Relaxed structures: Pm-3m BaSnO3(100) on Fm-3m CaO(100)

5 cells of BaSnO3(100) on 8 of CaO(100), with [02-1] along [001]; the film is strained by +4.0% and +4.0% in the plane and −1.9% along its normal. The learned potential PET-MAD placed the film on the substrate, for up to three pairs of terminations. DFT then relaxed up to 6 Å on each side of the interface, with the rest of the substrate held and the rest of the film rigid, and the same atoms of each slab alone.

The strained slab of Pm-3m BaSnO3(100) alone (25 Ba, 75 O and 25 Sn atoms), relaxed in r2SCAN+rVV10:
125
Lattice="6.7783 6.7783 0 -6.7783 6.7783 0 0 0 32" pbc="T T F"
Sn -0.118 3.196 6.937
Sn -4.185 4.551 6.937
Sn 5.305 5.907 6.937
Sn 1.238 7.263 6.937
Sn -2.829 8.618 6.937
O -0.796 1.162 6.968
O 1.916 2.518 6.968
O -2.151 3.873 6.968
O 0.56 5.229 6.968
O -3.507 6.584 6.968
O 3.271 6.585 6.968
O -0.796 7.94 6.968
O 1.916 9.296 6.968
O -2.151 10.652 6.968
O 0.56 12.007 6.968
O -0.118 3.195 8.922
O -4.185 4.551 8.922
Ba 2.593 4.552 8.874
Ba -1.474 5.907 8.874
O 5.305 5.907 8.922
Ba -5.541 7.263 8.874
O 1.238 7.262 8.922
O -2.829 8.618 8.922
Ba 3.949 8.619 8.874
Ba -0.119 9.974 8.874
O -0.795 1.162 10.937
O 1.916 2.518 10.937
Sn -0.118 3.196 10.943
O -2.151 3.873 10.937
Sn -4.185 4.551 10.943
O 0.56 5.229 10.937
Sn 5.305 5.907 10.943
O -3.507 6.585 10.937
O 3.271 6.585 10.937
Sn 1.238 7.263 10.943
O -0.796 7.94 10.937
Sn -2.829 8.618 10.943
O 1.916 9.296 10.937
O -2.151 10.652 10.937
O 0.56 12.007 10.937
O -0.118 3.196 12.953
O -4.185 4.552 12.953
Ba 2.593 4.552 12.953
Ba -1.474 5.907 12.953
O 5.305 5.907 12.953
Ba -5.541 7.263 12.953
O 1.238 7.263 12.953
O -2.829 8.619 12.953
Ba 3.949 8.619 12.953
Ba -0.118 9.974 12.953
O -0.796 1.163 14.975
O 1.916 2.518 14.975
Sn -0.118 3.196 14.975
O -2.151 3.874 14.975
Sn -4.185 4.552 14.975
O 0.56 5.229 14.975
Sn 5.305 5.907 14.975
O -3.507 6.585 14.975
O 3.271 6.585 14.975
Sn 1.238 7.263 14.975
O -0.796 7.941 14.975
Sn -2.829 8.619 14.975
O 1.916 9.296 14.975
O -2.151 10.652 14.975
O 0.56 12.008 14.975
O -0.118 3.196 16.996
O -4.185 4.552 16.996
Ba 2.593 4.552 16.996
Ba -1.474 5.907 16.996
O 5.305 5.907 16.996
Ba -5.541 7.263 16.996
O 1.238 7.263 16.996
O -2.829 8.619 16.996
Ba 3.949 8.619 16.996
Ba -0.118 9.974 16.996
O -0.796 1.163 19.018
O 1.916 2.518 19.018
Sn -0.118 3.196 19.018
O -2.151 3.874 19.018
Sn -4.185 4.552 19.018
O 0.56 5.229 19.018
Sn 5.305 5.907 19.018
O -3.507 6.585 19.018
O 3.271 6.585 19.018
Sn 1.238 7.263 19.018
O -0.796 7.941 19.018
Sn -2.829 8.619 19.018
O 1.916 9.296 19.018
O -2.151 10.652 19.018
O 0.56 12.008 19.018
O -0.117 3.197 21.039
O -4.184 4.552 21.039
Ba 2.59 4.551 20.994
Ba -1.477 5.907 20.994
O 5.305 5.908 21.039
Ba -5.544 7.262 20.994
O 1.238 7.264 21.039
O -2.829 8.619 21.039
Ba 3.946 8.618 20.994
Ba -0.121 9.974 20.994
O -0.797 1.162 23.035
O 1.915 2.515 23.036
O -2.152 3.871 23.036
O 0.559 5.229 23.035
O -3.508 6.585 23.035
O 3.27 6.582 23.036
O -0.797 7.938 23.036
O 1.915 9.296 23.035
O -2.152 10.652 23.035
O 0.559 12.005 23.036
Sn -0.118 3.196 23.068
Sn -4.185 4.552 23.068
Sn 5.304 5.907 23.068
Sn 1.237 7.263 23.068
Sn -2.83 8.619 23.068
Ba 2.591 4.554 24.875
Ba -1.476 5.91 24.875
Ba -5.543 7.265 24.875
Ba 3.947 8.621 24.875
Ba -0.12 9.977 24.875
O -0.119 3.194 25.071
O -4.186 4.55 25.071
O 5.304 5.905 25.071
O 1.237 7.261 25.071
O -2.83 8.617 25.071

The interface (25 Ba, 64 Ca, 139 O and 25 Sn atoms), relaxed in r2SCAN+rVV10:
253
Lattice="6.7783 6.7783 0 -6.7783 6.7783 0 0 0 51.2" pbc="T T F"
O -0.001 3.386 6.898
Ca -1.694 5.081 6.867
Ca 1.696 5.081 6.867
O -3.39 6.775 6.898
O -0.001 6.775 6.898
O 3.389 6.775 6.898
Ca -5.083 8.47 6.867
Ca -1.694 8.47 6.867
Ca 1.696 8.47 6.867
Ca 5.085 8.47 6.867
O -3.39 10.165 6.898
O -0.001 10.165 6.898
O 3.389 10.165 6.898
Ca -1.694 11.859 6.867
Ca 1.696 11.859 6.867
O -0.001 13.554 6.898
O -1.695 1.694 9.243
O 1.694 1.694 9.243
Ca -3.388 3.388 9.233
Ca 0.001 3.388 9.233
O -5.085 5.084 9.243
O -1.695 5.084 9.243
O 1.694 5.084 9.243
O 5.083 5.084 9.243
Ca -6.778 6.777 9.233
Ca -3.389 6.777 9.233
Ca 0.001 6.777 9.233
Ca 3.39 6.777 9.233
O -1.695 8.473 9.243
O 1.694 8.473 9.243
Ca -3.388 10.166 9.233
Ca 0.001 10.166 9.233
O 0 0 11.624
Ca -1.695 1.695 11.624
Ca 1.695 1.695 11.624
O -3.389 3.389 11.624
O 0 3.389 11.624
O 3.389 3.389 11.624
Ca -5.084 5.084 11.624
Ca -1.695 5.084 11.624
Ca 1.695 5.084 11.624
Ca 5.084 5.084 11.624
O -3.389 6.778 11.624
O 0 6.778 11.624
O 3.389 6.778 11.624
Ca -1.695 8.473 11.624
Ca 1.695 8.473 11.624
O 0 10.168 11.624
Ca 0 0 14.021
O -1.695 1.695 14.021
O 1.695 1.695 14.021
Ca -3.389 3.389 14.021
Ca 0 3.389 14.021
Ca 3.389 3.389 14.021
O -5.084 5.084 14.021
O -1.695 5.084 14.021
O 1.695 5.084 14.021
O 5.084 5.084 14.021
Ca -3.389 6.778 14.021
Ca 0 6.778 14.021
Ca 3.389 6.778 14.021
O -1.695 8.473 14.021
O 1.695 8.473 14.021
Ca 0 10.168 14.021
O 0 0 16.418
Ca -1.695 1.695 16.418
Ca 1.695 1.695 16.418
O -3.389 3.389 16.418
O 0 3.389 16.418
O 3.389 3.389 16.418
Ca -5.084 5.084 16.418
Ca -1.695 5.084 16.418
Ca 1.695 5.084 16.418
Ca 5.084 5.084 16.418
O -3.389 6.778 16.418
O 0 6.778 16.418
O 3.389 6.778 16.418
Ca -1.695 8.473 16.418
Ca 1.695 8.473 16.418
O 0 10.168 16.418
Ca 0 0 18.814
O -1.695 1.695 18.814
O 1.695 1.695 18.814
Ca -3.389 3.389 18.814
Ca 0 3.389 18.814
Ca 3.389 3.389 18.814
O -5.084 5.084 18.814
O -1.695 5.084 18.814
O 1.695 5.084 18.814
O 5.084 5.084 18.814
Ca -3.389 6.778 18.814
Ca 0 6.778 18.814
Ca 3.389 6.778 18.814
O -1.695 8.473 18.814
O 1.695 8.473 18.814
Ca 0 10.168 18.814
O 3.371 3.417 21.139
Ca -5.091 8.458 21.09
O -0.023 3.363 21.182
Ca -1.686 5.064 21.22
Ca 1.647 5.139 21.204
Ca 5.072 5.101 21.212
O -3.354 6.775 21.16
Ca 5.026 8.434 21.238
Ca -1.643 8.519 21.184
Ca 1.738 11.814 21.222
O 0.001 13.529 21.191
O -0.02 6.815 21.255
O 3.348 6.772 21.253
Ca 1.698 8.486 21.323
O 3.407 10.141 21.261
O 0.028 10.202 21.257
O -5.047 8.433 23.312
Ca 3.298 3.385 23.364
Ca -3.342 6.862 23.406
Ca 0.041 3.274 23.459
Ca -6.694 6.769 23.465
O -1.764 8.62 23.524
O 1.567 5.008 23.564
O -1.656 5.075 23.578
O 5.023 5.076 23.562
O -4.956 5.169 23.629
Ca -0.154 6.861 23.721
O 5.153 8.357 23.659
Ca -0.001 10.327 23.744
Ca -3.242 3.36 23.822
Ca 3.27 6.623 23.807
O 1.653 8.494 23.771
O 1.277 1.914 26.196
O -2.785 3.22 26.208
O 2.886 6.149 26.195
O -1.001 7.235 26.189
O 0.125 11.142 26.198
Ba 0.162 4.659 26.416
Ba -4.123 5.79 26.392
Ba 5.456 7.474 26.406
Ba -2.465 9.963 26.407
Ba 1.484 8.607 26.481
O -3.283 7.947 28.118
Sn 1.457 1.881 28.168
Sn -2.627 3.255 28.229
O 2.194 3.917 28.174
O 4.857 5.246 28.205
O -1.954 5.263 28.203
Sn 2.852 5.945 28.205
O -6.025 6.592 28.198
Sn -1.251 7.261 28.189
Sn 0.079 11.346 28.212
O -0.608 2.61 28.261
O 0.806 6.559 28.322
O 3.526 7.991 28.337
O -0.626 9.306 28.304
O 2.12 10.711 28.318
O 1.482 1.868 30.206
O 2.857 5.9 30.241
O -1.3 7.264 30.23
O 0.067 11.377 30.242
O -2.609 3.277 30.253
Ba 0.101 4.583 30.271
Ba -3.967 5.944 30.268
Ba 5.526 7.291 30.269
Ba 1.453 8.646 30.282
Ba -2.614 10.002 30.27
Sn 1.455 1.87 32.25
O -0.579 2.548 32.25
Sn -2.612 3.226 32.25
O 2.133 3.904 32.25
O -1.934 5.26 32.25
O 4.844 5.26 32.25
Sn 2.811 5.937 32.25
O -6.001 6.615 32.25
O 0.777 6.615 32.25
Sn -1.257 7.293 32.25
O -3.29 7.971 32.25
O 3.488 7.971 32.25
O -0.579 9.327 32.25
O 2.133 10.682 32.25
Sn 0.099 11.36 32.25
O 1.455 1.87 34.272
O -2.612 3.226 34.272
Ba 0.099 4.582 34.272
Ba -3.968 5.937 34.272
O 2.811 5.937 34.272
O -1.257 7.293 34.272
Ba 5.522 7.293 34.272
Ba 1.455 8.649 34.272
Ba -2.612 10.004 34.272
O 0.099 11.36 34.272
Sn 1.455 1.87 36.294
O -0.579 2.548 36.294
Sn -2.612 3.226 36.294
O 2.133 3.904 36.294
O -1.934 5.26 36.294
O 4.844 5.26 36.294
Sn 2.811 5.937 36.294
O -6.001 6.615 36.294
O 0.777 6.615 36.294
Sn -1.257 7.293 36.294
O -3.29 7.971 36.294
O 3.488 7.971 36.294
O -0.579 9.327 36.294
O 2.133 10.682 36.294
Sn 0.099 11.36 36.294
O 1.455 1.87 38.315
O -2.612 3.226 38.315
Ba 0.099 4.582 38.315
Ba -3.968 5.937 38.315
O 2.811 5.937 38.315
O -1.257 7.293 38.315
Ba 5.522 7.293 38.315
Ba 1.455 8.649 38.315
Ba -2.612 10.004 38.315
O 0.099 11.36 38.315
Sn 1.454 1.869 40.331
O -0.58 2.546 40.328
Sn -2.613 3.224 40.331
O 2.136 3.902 40.327
O -1.931 5.258 40.327
O 4.843 5.258 40.328
Sn 2.809 5.936 40.331
O -5.998 6.613 40.327
O 0.776 6.613 40.328
Sn -1.258 7.291 40.331
O -3.291 7.969 40.328
O 3.492 7.969 40.327
O -0.576 9.325 40.327
O 2.131 10.68 40.328
Sn 0.098 11.358 40.331
O 1.454 1.87 42.35
O -2.613 3.225 42.35
O 2.81 5.937 42.35
O -1.257 7.293 42.35
O 0.098 11.36 42.35
Ba 0.097 4.581 42.409
Ba -3.97 5.936 42.409
Ba 5.519 7.292 42.409
Ba 1.452 8.648 42.409
Ba -2.615 10.003 42.409
Sn 1.452 1.871 44.341
O -0.58 2.547 44.313
Sn -2.615 3.227 44.341
O 2.137 3.903 44.311
O -1.93 5.258 44.311
O 4.842 5.258 44.313
Sn 2.808 5.938 44.341
O -5.997 6.614 44.311
O 0.775 6.614 44.313
Sn -1.259 7.293 44.341
O -3.292 7.969 44.313
O 3.493 7.97 44.311
O -0.574 9.325 44.311
O 2.131 10.681 44.313
Sn 0.096 11.361 44.341

The strained slab of Pm-3m BaSnO3(100) alone (25 Ba, 75 O and 25 Sn atoms), relaxed in r2SCAN+rVV10:
125
Lattice="6.7783 6.7783 0 -6.7783 6.7783 0 0 0 32" pbc="T T F"
O 1.444 1.876 6.934
O -2.623 3.232 6.934
O 2.8 5.943 6.934
O -1.267 7.298 6.934
O 0.089 11.366 6.934
Ba 0.084 4.588 7.132
Ba -3.983 5.944 7.132
Ba 5.507 7.3 7.132
Ba 1.44 8.655 7.132
Ba -2.627 10.011 7.132
Sn 1.442 1.876 8.93
Sn -2.625 3.232 8.93
Sn 2.798 5.943 8.93
Sn -1.269 7.299 8.93
Sn 0.086 11.366 8.93
O -0.591 2.554 8.967
O 2.12 3.91 8.967
O -1.947 5.265 8.967
O 4.832 5.265 8.967
O -6.014 6.621 8.967
O 0.765 6.621 8.967
O -3.302 7.976 8.967
O 3.476 7.977 8.967
O -0.591 9.332 8.967
O 2.12 10.688 8.967
O 1.443 1.876 10.967
O -2.624 3.232 10.967
Ba 0.086 4.588 11.002
Ba -3.981 5.944 11.002
O 2.799 5.943 10.967
O -1.268 7.299 10.967
Ba 5.509 7.3 11.002
Ba 1.442 8.655 11.002
Ba -2.625 10.011 11.002
O 0.088 11.366 10.967
Sn 1.443 1.877 12.981
O -0.59 2.554 12.981
Sn -2.624 3.232 12.981
O 2.121 3.91 12.981
O -1.946 5.266 12.981
O 4.832 5.266 12.981
Sn 2.799 5.944 12.981
O -6.013 6.622 12.981
O 0.765 6.622 12.981
Sn -1.268 7.299 12.981
O -3.302 7.977 12.981
O 3.477 7.977 12.981
O -0.59 9.333 12.981
O 2.121 10.689 12.981
Sn 0.087 11.366 12.981
O 1.443 1.877 15.003
O -2.624 3.232 15.003
Ba 0.087 4.588 15.003
Ba -3.98 5.944 15.003
O 2.799 5.944 15.003
O -1.268 7.299 15.003
Ba 5.51 7.299 15.003
Ba 1.443 8.655 15.003
Ba -2.624 10.011 15.003
O 0.087 11.366 15.003
Sn 1.443 1.877 17.024
O -0.59 2.554 17.024
Sn -2.624 3.232 17.024
O 2.121 3.91 17.024
O -1.946 5.266 17.024
O 4.832 5.266 17.024
Sn 2.799 5.944 17.024
O -6.013 6.622 17.024
O 0.765 6.622 17.024
Sn -1.268 7.299 17.024
O -3.302 7.977 17.024
O 3.477 7.977 17.024
O -0.59 9.333 17.024
O 2.121 10.689 17.024
Sn 0.087 11.366 17.024
O 1.443 1.877 19.046
O -2.624 3.232 19.046
Ba 0.087 4.588 19.046
Ba -3.98 5.944 19.046
O 2.799 5.944 19.046
O -1.268 7.299 19.046
Ba 5.51 7.299 19.046
Ba 1.443 8.655 19.046
Ba -2.624 10.011 19.046
O 0.087 11.366 19.046
Sn 1.442 1.875 21.061
O -0.592 2.553 21.059
Sn -2.625 3.231 21.061
O 2.124 3.908 21.058
O -1.943 5.264 21.058
O 4.831 5.264 21.059
Sn 2.798 5.942 21.061
O -6.01 6.62 21.058
O 0.764 6.62 21.059
Sn -1.269 7.298 21.061
O -3.303 7.975 21.059
O 3.48 7.975 21.058
O -0.587 9.331 21.058
O 2.12 10.687 21.059
Sn 0.086 11.365 21.061
O 1.442 1.876 23.08
O -2.625 3.232 23.08
Ba 0.085 4.587 23.14
Ba -3.982 5.943 23.14
O 2.798 5.943 23.08
O -1.269 7.299 23.08
Ba 5.508 7.298 23.14
Ba 1.441 8.654 23.14
Ba -2.626 10.01 23.14
O 0.086 11.366 23.08
O -0.592 2.553 25.044
O 2.125 3.909 25.042
O -1.942 5.264 25.042
O 4.831 5.264 25.044
O -6.008 6.62 25.042
O 0.764 6.62 25.044
O -3.303 7.976 25.044
O 3.481 7.976 25.042
O -0.586 9.332 25.042
O 2.119 10.687 25.044
Sn 1.44 1.877 25.071
Sn -2.627 3.233 25.071
Sn 2.796 5.944 25.071
Sn -1.271 7.3 25.071
Sn 0.085 11.367 25.071
